Relaxed structures: Cu3Sn with Au on 6 of 30 Cu sites and Bi on 2 of 10 Sn sites

The cell and atoms relaxed within their starting symmetry. The learned potential PET-MAD chose the sites of any additives.

The crystal (Au6Bi2Cu24Sn8), relaxed in r2SCAN:
{"group": "Pm", "cell": {"a": 5.526, "b": 4.318, "c": 26.167, "beta": 95.76}, "sites": [["Au", "1a", 0.3226, 0, 0.1768], ["Au", "1a", 0.7098, 0, 0.9498], ["Au", "1a", 0.9654, 0, 0.3841], ["Au", "1b", 0.2509, 0.5, 0.0088], ["Au", "1b", 0.4829, 0.5, 0.445], ["Au", "1b", 0.8627, 0.5, 0.2446], ["Bi", "1a", 0.5376, 0, 0.0688], ["Bi", "1b", 0.0305, 0.5, 0.1209], ["Cu", "1a", 0.0097, 0, 0.0339], ["Cu", "1a", 0.0441, 0, 0.5782], ["Cu", "1a", 0.1267, 0, 0.7584], ["Cu", "1a", 0.1333, 0, 0.2659], ["Cu", "1a", 0.202, 0, 0.9464], ["Cu", "1a", 0.2453, 0, 0.4773], ["Cu", "1a", 0.3325, 0, 0.6619], ["Cu", "1a", 0.4192, 0, 0.8404], ["Cu", "1a", 0.4635, 0, 0.3831], ["Cu", "1a", 0.5422, 0, 0.5771], ["Cu", "1a", 0.6377, 0, 0.7595], ["Cu", "1a", 0.8209, 0, 0.1816], ["Cu", "1b", 0.0765, 0.5, 0.6366], ["Cu", "1b", 0.1605, 0.5, 0.8173], ["Cu", "1b", 0.353, 0.5, 0.2406], ["Cu", "1b", 0.5624, 0.5, 0.6353], ["Cu", "1b", 0.575, 0.5, 0.1585], ["Cu", "1b", 0.6575, 0.5, 0.8182], ["Cu", "1b", 0.692, 0.5, 0.3572], ["Cu", "1b", 0.7647, 0.5, 0.0112], ["Cu", "1b", 0.7834, 0.5, 0.5556], ["Cu", "1b", 0.8699, 0.5, 0.7341], ["Cu", "1b", 0.954, 0.5, 0.9175], ["Cu", "1b", 0.9901, 0.5, 0.4468], ["Sn", "1a", 0.6227, 0, 0.2853], ["Sn", "1a", 0.7615, 0, 0.4865], ["Sn", "1a", 0.834, 0, 0.6675], ["Sn", "1a", 0.9263, 0, 0.8502], ["Sn", "1b", 0.1947, 0.5, 0.3395], ["Sn", "1b", 0.2745, 0.5, 0.5437], ["Sn", "1b", 0.3678, 0.5, 0.7274], ["Sn", "1b", 0.44, 0.5, 0.9085]]}
